Relaxed structures from a DFT study of Si at the Σ5 (210)[001] symmetric tilt grain boundary in bcc Mo

They can include metastable forms and reference structures, such as a clean host or a free molecule. Learned potentials proposed many of the starting structures, and made any amorphous part.

A periodic cell (Mo145Si), relaxed in r2SCAN with the first 21 atoms held:
146
Lattice="12.6031 0 0 0 7.0453 0 0 0 26.1918" pbc="T T T"
Mo 9.452 1.679 0
Mo 4.401 1.765 0.131
Mo 6.965 1.769 0.29
Mo 2.405 4.184 1.033
Mo 5.536 4.225 1.046
Mo 8.645 4.182 1.039
Mo 11.814 4.15 1.012
Mo 0.781 6.439 1.406
Mo 10.29 6.401 1.434
Mo 7.126 6.347 1.508
Mo 3.927 6.376 1.476
Mo 11.779 6.347 24.684
Mo 2.375 6.376 24.716
Mo 5.52 6.439 24.786
Mo 8.614 6.401 24.758
Mo 0.765 4.225 25.146
Mo 3.897 4.184 25.158
Mo 7.091 4.15 25.18
Mo 10.26 4.182 25.152
Mo 11.94 1.769 25.902
Mo 1.901 1.765 26.061
Mo 11.816 1.411 2.281
Mo 2.429 1.398 2.371
Mo 5.532 1.377 2.485
Mo 8.664 1.382 2.455
Mo 0.812 3.51 3.028
Mo 10.241 3.513 3.046
Mo 3.976 3.521 3.07
Mo 7.095 3.512 3.093
Mo 2.379 5.646 3.7
Mo 5.53 5.64 3.748
Mo 8.681 5.638 3.732
Mo 11.833 5.649 3.669
Mo 0.799 0.668 4.405
Mo 10.262 0.671 4.434
Mo 3.949 0.675 4.454
Mo 7.106 0.674 4.474
Mo 2.373 2.805 5.142
Mo 11.828 2.804 5.119
Mo 5.527 2.814 5.2
Mo 8.677 2.808 5.183
Mo 0.801 4.904 5.816
Mo 10.252 4.906 5.833
Mo 3.953 4.913 5.851
Mo 7.103 4.918 5.874
Mo 2.373 7.009 6.537
Mo 11.825 7.011 6.518
Mo 5.526 7.017 6.592
Mo 8.678 7.013 6.58
Mo 0.797 2.06 7.236
Mo 3.946 2.073 7.276
Mo 7.1 2.083 7.291
Mo 10.252 2.071 7.263
Mo 2.378 4.17 7.921
Mo 11.82 4.169 7.907
Mo 5.524 4.184 7.994
Mo 8.678 4.181 7.98
Mo 0.794 6.307 8.621
Mo 3.955 6.317 8.677
Mo 7.101 6.322 8.709
Mo 10.241 6.316 8.661
Mo 2.366 1.315 9.392
Mo 5.526 1.344 9.441
Mo 8.668 1.344 9.427
Mo 11.824 1.317 9.383
Mo 0.79 3.438 9.984
Mo 3.92 3.47 10.049
Mo 10.268 3.467 10.036
Mo 7.096 3.503 10.067
Mo 2.332 5.583 10.649
Mo 11.852 5.586 10.636
Mo 5.471 5.604 10.811
Mo 8.744 5.607 10.784
Mo 3.913 0.629 11.667
Mo 7.084 0.598 11.687
Mo 10.264 0.638 11.653
Mo 2.328 2.739 12.042
Mo 11.847 2.736 12.039
Mo 5.488 2.879 12.073
Mo 8.693 2.877 12.067
Mo 0.777 0.338 12.317
Si 0.772 4.815 12.485
Mo 3.163 5.319 13.113
Mo 10.96 5.313 13.083
Mo 5.718 5.291 13.339
Mo 8.39 5.291 13.3
Mo 3.961 2.902 14.129
Mo 7.079 2.851 14.132
Mo 10.197 2.904 14.125
Mo 0.78 2.988 14.165
Mo 2.365 0.739 14.574
Mo 5.492 0.718 14.594
Mo 8.663 0.708 14.582
Mo 11.788 0.739 14.564
Mo 0.772 5.742 15.129
Mo 3.949 5.704 15.518
Mo 10.197 5.702 15.496
Mo 7.077 5.699 15.576
Mo 2.365 3.6 16.129
Mo 11.787 3.599 16.125
Mo 5.515 3.559 16.174
Mo 8.631 3.559 16.167
Mo 0.773 1.426 16.75
Mo 3.927 1.438 16.817
Mo 7.072 1.434 16.839
Mo 10.22 1.436 16.805
Mo 2.33 6.401 17.488
Mo 11.819 6.4 17.478
Mo 5.499 6.388 17.56
Mo 8.65 6.389 17.551
Mo 0.774 4.278 18.166
Mo 10.224 4.262 18.238
Mo 7.074 4.246 18.296
Mo 3.925 4.263 18.254
Mo 8.646 2.14 18.945
Mo 11.798 2.149 18.902
Mo 2.348 2.152 18.909
Mo 5.495 2.14 18.954
Mo 0.775 0.036 19.591
Mo 10.226 0.034 19.633
Mo 3.919 0.035 19.65
Mo 7.07 0.03 19.681
Mo 2.346 4.976 20.333
Mo 11.803 4.974 20.32
Mo 5.495 4.962 20.38
Mo 8.65 4.964 20.368
Mo 0.77 2.869 20.98
Mo 3.918 2.859 21.043
Mo 10.222 2.86 21.017
Mo 7.069 2.856 21.08
Mo 2.349 0.721 21.737
Mo 11.799 0.719 21.721
Mo 5.496 0.717 21.786
Mo 8.636 0.714 21.768
Mo 0.773 5.676 22.443
Mo 3.92 5.682 22.488
Mo 7.069 5.685 22.529
Mo 10.223 5.675 22.468
Mo 8.664 3.544 23.146
Mo 11.815 3.546 23.096
Mo 2.327 3.554 23.114
Mo 5.489 3.542 23.16
Mo 0.767 1.402 23.703
Mo 10.242 1.409 23.736
Mo 3.869 1.419 23.816
Mo 7.08 1.431 23.915

A periodic cell (Mo145Si), relaxed in r2SCAN with the first 21 atoms held:
146
Lattice="12.6031 0 0 0 7.0453 0 0 0 26.1918" pbc="T T T"
Mo 9.452 1.679 0
Mo 4.401 1.765 0.131
Mo 6.965 1.769 0.29
Mo 2.405 4.184 1.033
Mo 5.536 4.225 1.046
Mo 8.645 4.182 1.039
Mo 11.814 4.15 1.012
Mo 0.781 6.439 1.406
Mo 10.29 6.401 1.434
Mo 7.126 6.347 1.508
Mo 3.927 6.376 1.476
Mo 11.779 6.347 24.684
Mo 2.375 6.376 24.716
Mo 5.52 6.439 24.786
Mo 8.614 6.401 24.758
Mo 0.765 4.225 25.146
Mo 3.897 4.184 25.158
Mo 7.091 4.15 25.18
Mo 10.26 4.182 25.152
Mo 11.94 1.769 25.902
Mo 1.901 1.765 26.061
Mo 11.822 1.41 2.28
Mo 2.424 1.397 2.373
Mo 5.527 1.377 2.485
Mo 8.661 1.382 2.453
Mo 0.813 3.513 3.033
Mo 10.243 3.51 3.041
Mo 3.973 3.521 3.076
Mo 7.092 3.512 3.088
Mo 2.377 5.648 3.712
Mo 5.524 5.638 3.748
Mo 8.68 5.633 3.722
Mo 11.835 5.648 3.668
Mo 0.802 0.674 4.416
Mo 10.265 0.663 4.423
Mo 3.943 0.675 4.458
Mo 7.1 0.673 4.468
Mo 11.829 2.802 5.119
Mo 2.374 2.808 5.155
Mo 5.519 2.813 5.201
Mo 8.678 2.803 5.169
Mo 0.804 4.905 5.826
Mo 10.257 4.902 5.824
Mo 3.946 4.917 5.863
Mo 7.097 4.911 5.862
Mo 11.835 7.008 6.519
Mo 2.372 7.014 6.565
Mo 5.514 7.016 6.591
Mo 8.678 7.007 6.553
Mo 10.254 2.056 7.243
Mo 0.798 2.069 7.256
Mo 3.941 2.082 7.285
Mo 7.096 2.071 7.282
Mo 8.668 4.167 7.931
Mo 11.833 4.166 7.908
Mo 2.368 4.178 7.969
Mo 5.521 4.181 7.993
Mo 10.248 6.305 8.627
Mo 0.803 6.312 8.656
Mo 3.942 6.318 8.703
Mo 7.085 6.317 8.681
Mo 2.37 1.34 9.422
Mo 5.51 1.342 9.439
Mo 8.672 1.314 9.401
Mo 11.821 1.314 9.382
Mo 10.245 3.434 9.989
Mo 0.768 3.465 10.032
Mo 3.937 3.499 10.061
Mo 7.113 3.468 10.052
Mo 11.787 5.581 10.638
Mo 8.704 5.582 10.65
Mo 2.302 5.602 10.785
Mo 5.574 5.602 10.805
Mo 0.765 0.633 11.65
Mo 3.942 0.594 11.682
Mo 7.114 0.629 11.673
Mo 8.701 2.734 12.046
Mo 11.785 2.733 12.04
Mo 2.334 2.877 12.064
Mo 5.538 2.876 12.071
Mo 10.245 0.333 12.318
Si 10.253 4.811 12.489
Mo 0.06 5.318 13.085
Mo 7.851 5.31 13.107
Mo 2.619 5.285 13.305
Mo 5.293 5.289 13.329
Mo 3.939 2.847 14.131
Mo 0.821 2.901 14.122
Mo 7.055 2.899 14.131
Mo 10.236 2.982 14.168
Mo 2.349 0.707 14.577
Mo 5.523 0.712 14.592
Mo 8.648 0.736 14.578
Mo 11.826 0.734 14.565
Mo 10.239 5.737 15.131
Mo 0.813 5.698 15.498
Mo 7.065 5.7 15.514
Mo 3.938 5.695 15.574
Mo 8.644 3.594 16.135
Mo 11.823 3.595 16.125
Mo 2.376 3.557 16.162
Mo 5.492 3.555 16.174
Mo 0.784 1.435 16.799
Mo 3.934 1.43 16.833
Mo 7.081 1.433 16.822
Mo 10.231 1.421 16.757
Mo 2.357 6.387 17.543
Mo 8.676 6.396 17.495
Mo 11.788 6.398 17.48
Mo 5.513 6.385 17.558
Mo 0.781 4.26 18.232
Mo 10.232 4.274 18.173
Mo 3.938 4.244 18.287
Mo 7.086 4.258 18.262
Mo 2.356 2.138 18.936
Mo 8.653 2.147 18.918
Mo 11.802 2.148 18.901
Mo 5.512 2.138 18.953
Mo 0.771 0.033 19.623
Mo 10.222 0.032 19.601
Mo 3.937 0.027 19.665
Mo 7.088 0.033 19.666
Mo 8.656 4.969 20.345
Mo 11.798 4.973 20.32
Mo 2.353 4.967 20.356
Mo 5.512 4.961 20.379
Mo 0.771 2.86 21.001
Mo 10.223 2.865 20.996
Mo 3.929 2.855 21.058
Mo 7.079 2.857 21.066
Mo 11.797 0.718 21.721
Mo 2.358 0.715 21.751
Mo 5.507 0.715 21.785
Mo 8.644 0.717 21.755
Mo 0.773 5.672 22.452
Mo 3.932 5.679 22.499
Mo 7.079 5.688 22.519
Mo 10.223 5.677 22.458
Mo 2.33 3.548 23.125
Mo 8.668 3.55 23.134
Mo 11.812 3.545 23.096
Mo 5.497 3.543 23.16
Mo 0.768 1.4 23.707
Mo 10.242 1.411 23.732
Mo 3.875 1.418 23.822
Mo 7.09 1.432 23.912

A periodic cell (Mo145Si), relaxed in r2SCAN with the first 21 atoms held:
146
Lattice="12.6031 0 0 0 7.0453 0 0 0 26.1918" pbc="T T T"
Mo 9.452 1.679 0
Mo 4.401 1.765 0.131
Mo 6.965 1.769 0.29
Mo 2.405 4.184 1.033
Mo 5.536 4.225 1.046
Mo 8.645 4.182 1.039
Mo 11.814 4.15 1.012
Mo 0.781 6.439 1.406
Mo 10.29 6.401 1.434
Mo 7.126 6.347 1.508
Mo 3.927 6.376 1.476
Mo 11.779 6.347 24.684
Mo 2.375 6.376 24.716
Mo 5.52 6.439 24.786
Mo 8.614 6.401 24.758
Mo 0.765 4.225 25.146
Mo 3.897 4.184 25.158
Mo 7.091 4.15 25.18
Mo 10.26 4.182 25.152
Mo 11.94 1.769 25.902
Mo 1.901 1.765 26.061
Mo 11.827 1.432 2.28
Mo 2.428 1.423 2.377
Mo 5.529 1.402 2.486
Mo 8.664 1.406 2.452
Mo 0.816 3.549 3.046
Mo 10.248 3.544 3.045
Mo 7.094 3.542 3.085
Mo 3.972 3.554 3.079
Mo 2.377 5.686 3.713
Mo 5.525 5.674 3.741
Mo 8.688 5.671 3.714
Mo 11.843 5.687 3.673
Mo 0.806 0.72 4.421
Mo 10.272 0.712 4.423
Mo 3.942 0.721 4.456
Mo 7.106 0.714 4.457
Mo 11.838 2.857 5.126
Mo 2.375 2.866 5.17
Mo 5.521 2.863 5.192
Mo 8.684 2.856 5.16
Mo 0.808 4.968 5.838
Mo 7.101 4.968 5.848
Mo 10.266 4.962 5.822
Mo 3.944 4.974 5.862
Mo 8.688 0.027 6.543
Mo 11.845 0.034 6.525
Mo 2.371 0.033 6.575
Mo 5.513 0.035 6.569
Mo 10.264 2.137 7.245
Mo 0.802 2.148 7.266
Mo 3.945 2.149 7.285
Mo 7.101 2.138 7.263
Mo 8.684 4.245 7.917
Mo 11.836 4.258 7.927
Mo 2.376 4.274 8.008
Mo 5.525 4.262 7.962
Mo 10.258 6.387 8.639
Mo 0.819 6.397 8.688
Mo 3.929 6.398 8.709
Mo 7.1 6.389 8.655
Mo 2.372 1.42 9.427
Mo 5.525 1.435 9.395
Mo 8.678 1.431 9.368
Mo 11.828 1.435 9.369
Mo 7.116 3.558 10.036
Mo 10.234 3.557 10.021
Mo 0.782 3.595 10.051
Mo 3.959 3.595 10.064
Mo 8.677 5.696 10.625
Mo 5.553 5.698 10.701
Mo 11.81 5.7 10.669
Mo 2.378 5.738 11.057
Mo 0.783 0.741 11.607
Mo 3.961 0.736 11.625
Mo 7.083 0.706 11.622
Mo 10.262 0.714 11.603
Mo 2.366 2.982 12.02
Mo 8.675 2.848 12.065
Mo 5.555 2.904 12.07
Mo 11.789 2.902 12.063
Mo 7.371 5.285 12.905
Mo 10.048 5.292 12.852
Mo 4.806 5.32 13.116
Mo 12.598 5.32 13.07
Si 2.385 4.814 13.698
Mo 2.37 0.336 13.874
Mo 0.82 2.738 14.143
Mo 3.907 2.736 14.149
Mo 7.056 2.876 14.133
Mo 10.257 2.877 14.122
Mo 5.487 0.636 14.544
Mo 8.665 0.594 14.515
Mo 11.834 0.628 14.516
Mo 7.01 5.604 15.418
Mo 10.273 5.599 15.383
Mo 0.815 5.582 15.532
Mo 3.901 5.582 15.556
Mo 8.648 3.496 16.14
Mo 11.823 3.47 16.139
Mo 2.356 3.436 16.197
Mo 5.481 3.464 16.163
Mo 0.775 1.315 16.782
Mo 3.929 1.317 16.802
Mo 7.082 1.34 16.781
Mo 10.219 1.339 16.756
Mo 5.515 6.312 17.539
Mo 8.65 6.316 17.498
Mo 11.79 6.317 17.509
Mo 2.352 6.308 17.555
Mo 7.077 4.178 18.235
Mo 10.223 4.181 18.206
Mo 0.767 4.168 18.251
Mo 3.938 4.167 18.275
Mo 2.354 2.058 18.939
Mo 5.505 2.069 18.937
Mo 8.646 2.08 18.917
Mo 11.794 2.072 18.909
Mo 0.771 7.01 19.628
Mo 7.078 7.014 19.646
Mo 10.211 7.014 19.609
Mo 3.937 7.009 19.657
Mo 8.647 4.912 20.342
Mo 11.794 4.912 20.329
Mo 2.354 4.909 20.353
Mo 5.508 4.904 20.368
Mo 0.77 2.805 21.006
Mo 10.215 2.81 21.008
Mo 3.926 2.802 21.052
Mo 7.074 2.807 21.059
Mo 11.793 0.673 21.723
Mo 2.356 0.667 21.752
Mo 5.505 0.674 21.775
Mo 8.638 0.672 21.751
Mo 0.771 5.633 22.454
Mo 3.928 5.643 22.493
Mo 10.218 5.639 22.458
Mo 7.073 5.653 22.511
Mo 2.33 3.517 23.127
Mo 8.663 3.516 23.137
Mo 11.81 3.513 23.103
Mo 5.494 3.513 23.159
Mo 0.766 1.374 23.71
Mo 10.235 1.385 23.736
Mo 3.876 1.395 23.823
Mo 7.081 1.411 23.911

A periodic cell (Mo145Si), relaxed in r2SCAN with the first 21 atoms held:
146
Lattice="12.6031 0 0 0 7.0453 0 0 0 26.1918" pbc="T T T"
Mo 9.452 1.679 0
Mo 4.401 1.765 0.131
Mo 6.965 1.769 0.29
Mo 2.405 4.184 1.033
Mo 5.536 4.225 1.046
Mo 8.645 4.182 1.039
Mo 11.814 4.15 1.012
Mo 0.781 6.439 1.406
Mo 10.29 6.401 1.434
Mo 7.126 6.347 1.508
Mo 3.927 6.376 1.476
Mo 11.779 6.347 24.684
Mo 2.375 6.376 24.716
Mo 5.52 6.439 24.786
Mo 8.614 6.401 24.758
Mo 0.765 4.225 25.146
Mo 3.897 4.184 25.158
Mo 7.091 4.15 25.18
Mo 10.26 4.182 25.152
Mo 11.94 1.769 25.902
Mo 1.901 1.765 26.061
Mo 11.814 1.42 2.286
Mo 2.424 1.411 2.374
Mo 5.532 1.387 2.486
Mo 8.661 1.398 2.462
Mo 0.81 3.526 3.033
Mo 10.24 3.533 3.048
Mo 3.973 3.534 3.07
Mo 7.095 3.531 3.09
Mo 2.374 5.663 3.699
Mo 8.682 5.657 3.731
Mo 11.832 5.668 3.683
Mo 5.526 5.656 3.752
Mo 0.796 0.694 4.41
Mo 3.942 0.695 4.447
Mo 10.262 0.693 4.429
Mo 7.105 0.695 4.465
Mo 11.828 2.828 5.129
Mo 2.37 2.839 5.157
Mo 5.522 2.835 5.197
Mo 8.678 2.838 5.189
Mo 0.794 4.934 5.817
Mo 3.948 4.94 5.843
Mo 10.252 4.936 5.836
Mo 7.104 4.941 5.866
Mo 2.366 0.003 6.532
Mo 11.821 0.004 6.529
Mo 5.526 0.007 6.578
Mo 8.68 7.044 6.583
Mo 0.792 2.104 7.239
Mo 3.942 2.106 7.263
Mo 7.098 2.109 7.291
Mo 10.251 2.106 7.269
Mo 11.818 4.212 7.924
Mo 2.368 4.22 7.976
Mo 5.529 4.215 7.966
Mo 8.676 4.219 7.986
Mo 0.778 6.354 8.617
Mo 3.957 6.356 8.641
Mo 7.105 6.348 8.694
Mo 10.237 6.346 8.671
Mo 2.366 1.332 9.422
Mo 5.519 1.403 9.405
Mo 8.67 1.382 9.428
Mo 11.819 1.4 9.37
Mo 0.804 3.522 10.006
Mo 3.917 3.526 10.027
Mo 7.083 3.522 10.075
Mo 10.26 3.515 10.054
Si 2.357 5.708 10.56
Mo 5.45 5.649 10.705
Mo 11.87 5.652 10.658
Mo 8.691 5.626 10.818
Mo 0.759 0.697 11.606
Mo 3.987 0.689 11.632
Mo 7.116 0.615 11.686
Mo 10.21 0.632 11.664
Mo 2.353 2.834 12.055
Mo 11.854 2.842 12.051
Mo 5.47 2.865 12.066
Mo 8.674 2.884 12.082
Mo 0.999 5.262 12.766
Mo 3.55 5.285 12.84
Mo 11.107 5.334 13.121
Mo 6.029 5.335 13.206
Mo 8.581 5.272 13.376
Mo 7.097 2.842 14.133
Mo 0.764 2.912 14.108
Mo 3.957 2.91 14.121
Mo 10.212 2.851 14.13
Mo 2.35 0.623 14.485
Mo 11.843 0.654 14.527
Mo 5.479 0.68 14.564
Mo 8.664 0.697 14.587
Mo 0.767 5.64 15.35
Mo 3.965 5.65 15.411
Mo 10.217 5.657 15.54
Mo 7.087 5.663 15.57
Mo 2.359 3.527 16.121
Mo 11.791 3.523 16.136
Mo 5.522 3.522 16.16
Mo 8.648 3.522 16.177
Mo 0.78 1.381 16.753
Mo 3.928 1.387 16.784
Mo 7.077 1.396 16.83
Mo 10.23 1.393 16.809
Mo 2.355 6.359 17.492
Mo 5.494 6.356 17.536
Mo 11.818 6.359 17.504
Mo 8.653 6.355 17.553
Mo 0.782 4.226 18.196
Mo 3.929 4.225 18.227
Mo 7.076 4.216 18.285
Mo 10.23 4.217 18.255
Mo 2.354 2.117 18.904
Mo 5.497 2.112 18.939
Mo 8.647 2.107 18.947
Mo 11.805 2.112 18.91
Mo 0.783 0.005 19.599
Mo 3.925 0.005 19.631
Mo 10.227 0.003 19.639
Mo 7.067 0.005 19.675
Mo 2.355 4.948 20.331
Mo 11.807 4.946 20.329
Mo 5.498 4.939 20.369
Mo 8.649 4.94 20.367
Mo 0.776 2.841 20.988
Mo 3.922 2.837 21.034
Mo 10.224 2.835 21.025
Mo 7.069 2.835 21.077
Mo 2.356 0.702 21.734
Mo 11.802 0.697 21.725
Mo 5.497 0.698 21.777
Mo 8.637 0.694 21.77
Mo 0.777 5.658 22.444
Mo 3.924 5.668 22.481
Mo 7.069 5.671 22.524
Mo 10.224 5.657 22.471
Mo 2.331 3.54 23.115
Mo 8.664 3.53 23.149
Mo 11.815 3.53 23.101
Mo 5.491 3.531 23.157
Mo 0.771 1.389 23.706
Mo 10.242 1.397 23.74
Mo 3.872 1.409 23.816
Mo 7.078 1.423 23.915

A periodic cell (Mo145Si), relaxed in r2SCAN with the first 21 atoms held:
146
Lattice="12.6031 0 0 0 7.0453 0 0 0 26.1918" pbc="T T T"
Mo 9.452 1.679 0
Mo 4.401 1.765 0.131
Mo 6.965 1.769 0.29
Mo 2.405 4.184 1.033
Mo 5.536 4.225 1.046
Mo 8.645 4.182 1.039
Mo 11.814 4.15 1.012
Mo 0.781 6.439 1.406
Mo 10.29 6.401 1.434
Mo 7.126 6.347 1.508
Mo 3.927 6.376 1.476
Mo 11.779 6.347 24.684
Mo 2.375 6.376 24.716
Mo 5.52 6.439 24.786
Mo 8.614 6.401 24.758
Mo 0.765 4.225 25.146
Mo 3.897 4.184 25.158
Mo 7.091 4.15 25.18
Mo 10.26 4.182 25.152
Mo 11.94 1.769 25.902
Mo 1.901 1.765 26.061
Mo 11.82 1.422 2.285
Mo 2.43 1.409 2.374
Mo 5.533 1.393 2.492
Mo 8.662 1.394 2.457
Mo 0.813 3.527 3.033
Mo 10.245 3.527 3.046
Mo 3.976 3.539 3.071
Mo 7.096 3.531 3.089
Mo 2.377 5.665 3.714
Mo 5.531 5.658 3.745
Mo 8.687 5.655 3.736
Mo 11.837 5.666 3.669
Mo 0.802 0.695 4.41
Mo 3.948 0.697 4.447
Mo 10.268 0.69 4.428
Mo 7.107 0.696 4.465
Mo 11.832 2.838 5.136
Mo 2.374 2.83 5.151
Mo 5.528 2.844 5.206
Mo 8.685 2.829 5.18
Mo 0.806 4.934 5.817
Mo 10.259 4.932 5.828
Mo 3.954 4.942 5.852
Mo 7.106 4.942 5.865
Mo 2.378 0.005 6.547
Mo 11.834 0.002 6.515
Mo 5.527 0.001 6.592
Mo 8.682 0.003 6.566
Mo 0.802 2.104 7.24
Mo 3.95 2.109 7.279
Mo 7.105 2.109 7.289
Mo 10.258 2.102 7.251
Mo 2.383 4.213 7.936
Mo 5.531 4.221 7.996
Mo 8.678 4.212 7.955
Mo 11.832 4.217 7.966
Mo 0.814 6.353 8.618
Mo 10.243 6.352 8.627
Mo 3.963 6.348 8.682
Mo 7.097 6.348 8.694
Mo 11.83 1.331 9.414
Mo 2.375 1.401 9.381
Mo 5.527 1.382 9.435
Mo 8.68 1.4 9.395
Mo 0.78 3.525 10.007
Mo 10.273 3.518 10.018
Mo 3.935 3.518 10.063
Mo 7.114 3.52 10.075
Si 11.823 5.707 10.557
Mo 8.749 5.648 10.691
Mo 2.32 5.651 10.663
Mo 5.521 5.625 10.831
Mo 0.836 0.697 11.606
Mo 10.21 0.687 11.625
Mo 3.98 0.628 11.673
Mo 7.069 0.616 11.689
Mo 8.716 2.849 12.061
Mo 11.829 2.828 12.052
Mo 2.328 2.856 12.053
Mo 5.516 2.883 12.084
Mo 0.542 5.274 12.772
Mo 10.589 5.265 12.827
Mo 3.029 5.351 13.14
Mo 8.1 5.315 13.177
Mo 5.553 5.269 13.39
Mo 7.07 2.836 14.136
Mo 0.805 2.92 14.107
Mo 3.955 2.853 14.13
Mo 10.214 2.899 14.119
Mo 11.813 0.618 14.481
Mo 2.321 0.661 14.535
Mo 5.498 0.699 14.594
Mo 8.684 0.666 14.554
Mo 0.798 5.644 15.358
Mo 10.197 5.644 15.393
Mo 3.941 5.659 15.553
Mo 7.073 5.66 15.563
Mo 2.369 3.524 16.142
Mo 11.802 3.527 16.117
Mo 5.507 3.519 16.181
Mo 8.634 3.519 16.154
Mo 0.773 1.384 16.754
Mo 3.927 1.394 16.819
Mo 7.076 1.392 16.83
Mo 10.226 1.382 16.773
Mo 2.34 6.359 17.514
Mo 8.66 6.354 17.527
Mo 11.802 6.358 17.486
Mo 5.503 6.352 17.558
Mo 0.775 4.225 18.198
Mo 10.228 4.224 18.212
Mo 3.929 4.218 18.268
Mo 7.078 4.214 18.284
Mo 2.348 2.114 18.917
Mo 8.65 2.11 18.931
Mo 11.798 2.115 18.898
Mo 5.501 2.106 18.955
Mo 0.771 0.005 19.599
Mo 10.223 0.003 19.614
Mo 3.923 0.004 19.655
Mo 7.078 0.002 19.674
Mo 2.348 4.945 20.342
Mo 11.8 4.946 20.319
Mo 5.502 4.937 20.376
Mo 8.652 4.939 20.358
Mo 0.769 2.839 20.988
Mo 10.222 2.837 21.008
Mo 3.921 2.835 21.051
Mo 7.072 2.832 21.077
Mo 2.352 0.699 21.741
Mo 11.798 0.699 21.718
Mo 5.5 0.696 21.787
Mo 8.64 0.695 21.761
Mo 0.772 5.658 22.443
Mo 3.924 5.665 22.492
Mo 7.073 5.67 22.524
Mo 10.223 5.659 22.461
Mo 2.328 3.536 23.12
Mo 8.664 3.531 23.143
Mo 11.812 3.531 23.097
Mo 5.491 3.529 23.162
Mo 0.766 1.388 23.707
Mo 10.24 1.397 23.735
Mo 3.87 1.409 23.82
Mo 7.082 1.422 23.916

A periodic cell (Mo145Si), relaxed in r2SCAN with the first 21 atoms held:
146
Lattice="12.6031 0 0 0 7.0453 0 0 0 26.1918" pbc="T T T"
Mo 9.452 1.679 0
Mo 4.401 1.765 0.131
Mo 6.965 1.769 0.29
Mo 2.405 4.184 1.033
Mo 5.536 4.225 1.046
Mo 8.645 4.182 1.039
Mo 11.814 4.15 1.012
Mo 0.781 6.439 1.406
Mo 10.29 6.401 1.434
Mo 7.126 6.347 1.508
Mo 3.927 6.376 1.476
Mo 11.779 6.347 24.684
Mo 2.375 6.376 24.716
Mo 5.52 6.439 24.786
Mo 8.614 6.401 24.758
Mo 0.765 4.225 25.146
Mo 3.897 4.184 25.158
Mo 7.091 4.15 25.18
Mo 10.26 4.182 25.152
Mo 11.94 1.769 25.902
Mo 1.901 1.765 26.061
Mo 11.821 1.419 2.283
Mo 2.428 1.412 2.38
Mo 5.531 1.389 2.487
Mo 8.664 1.397 2.457
Mo 0.814 3.532 3.035
Mo 10.245 3.528 3.045
Mo 3.974 3.539 3.072
Mo 7.096 3.528 3.088
Mo 2.378 5.668 3.709
Mo 8.687 5.655 3.72
Mo 11.837 5.669 3.683
Mo 5.529 5.657 3.752
Mo 0.803 0.697 4.412
Mo 3.945 0.699 4.449
Mo 10.269 0.693 4.427
Mo 7.107 0.694 4.462
Mo 11.832 2.83 5.128
Mo 2.375 2.841 5.162
Mo 5.527 2.835 5.199
Mo 8.683 2.841 5.184
Mo 0.805 4.937 5.828
Mo 10.264 4.937 5.824
Mo 3.946 4.943 5.854
Mo 7.102 4.942 5.855
Mo 8.686 0.004 6.549
Mo 11.839 0.006 6.529
Mo 2.372 0.002 6.566
Mo 5.517 0.007 6.579
Mo 10.259 2.107 7.245
Mo 0.801 2.108 7.261
Mo 3.946 2.112 7.284
Mo 7.102 2.106 7.27
Mo 11.84 4.213 7.922
Mo 2.376 4.221 7.974
Mo 5.519 4.218 7.968
Mo 8.681 4.224 7.987
Mo 7.086 6.36 8.648
Mo 10.268 6.358 8.622
Mo 0.811 6.347 8.664
Mo 3.94 6.349 8.688
Mo 8.678 1.337 9.43
Mo 2.374 1.383 9.418
Mo 5.521 1.403 9.406
Mo 11.83 1.402 9.371
Mo 0.781 3.517 10.047
Mo 7.119 3.526 10.033
Mo 10.235 3.529 10.009
Mo 3.955 3.524 10.072
Si 8.676 5.712 10.566
Mo 5.592 5.653 10.711
Mo 11.78 5.653 10.651
Mo 2.353 5.629 10.812
Mo 7.049 0.688 11.643
Mo 10.281 0.704 11.608
Mo 0.827 0.642 11.657
Mo 3.918 0.616 11.684
Mo 8.682 2.836 12.058
Mo 2.358 2.888 12.076
Mo 5.562 2.861 12.067
Mo 11.781 2.854 12.052
Mo 10.044 5.277 12.757
Mo 7.492 5.276 12.857
Mo 12.538 5.362 13.113
Mo 5.011 5.323 13.21
Mo 2.452 5.276 13.37
Mo 3.922 2.839 14.133
Mo 0.806 2.863 14.124
Mo 7.061 2.901 14.127
Mo 10.251 2.926 14.108
Mo 8.664 0.626 14.491
Mo 11.766 0.66 14.522
Mo 2.339 0.699 14.579
Mo 5.529 0.681 14.565
Mo 7.046 5.65 15.417
Mo 10.239 5.642 15.35
Mo 0.791 5.66 15.536
Mo 3.925 5.664 15.567
Mo 8.646 3.528 16.13
Mo 11.816 3.527 16.135
Mo 2.359 3.524 16.17
Mo 5.484 3.523 16.161
Mo 0.772 1.397 16.8
Mo 3.929 1.397 16.825
Mo 7.077 1.385 16.793
Mo 10.221 1.383 16.756
Mo 2.351 6.358 17.543
Mo 5.513 6.356 17.537
Mo 8.649 6.359 17.501
Mo 11.787 6.363 17.503
Mo 0.774 4.22 18.246
Mo 7.079 4.226 18.236
Mo 10.222 4.228 18.203
Mo 3.933 4.216 18.276
Mo 2.353 2.109 18.937
Mo 5.507 2.112 18.94
Mo 8.645 2.117 18.915
Mo 11.793 2.116 18.909
Mo 0.768 0.007 19.628
Mo 7.079 0.007 19.649
Mo 10.211 0.006 19.606
Mo 3.938 0.005 19.658
Mo 8.647 4.945 20.344
Mo 11.793 4.948 20.329
Mo 2.352 4.946 20.354
Mo 5.508 4.941 20.369
Mo 0.767 2.841 21.007
Mo 10.216 2.841 21.004
Mo 3.927 2.835 21.055
Mo 7.074 2.839 21.057
Mo 11.793 0.699 21.724
Mo 2.356 0.698 21.752
Mo 5.505 0.699 21.778
Mo 8.638 0.7 21.752
Mo 0.772 5.658 22.456
Mo 3.93 5.667 22.494
Mo 7.073 5.675 22.513
Mo 10.217 5.662 22.458
Mo 2.33 3.536 23.127
Mo 8.663 3.536 23.136
Mo 11.81 3.531 23.101
Mo 5.494 3.531 23.157
Mo 0.766 1.391 23.71
Mo 10.237 1.399 23.735
Mo 3.874 1.409 23.822
Mo 7.085 1.424 23.91
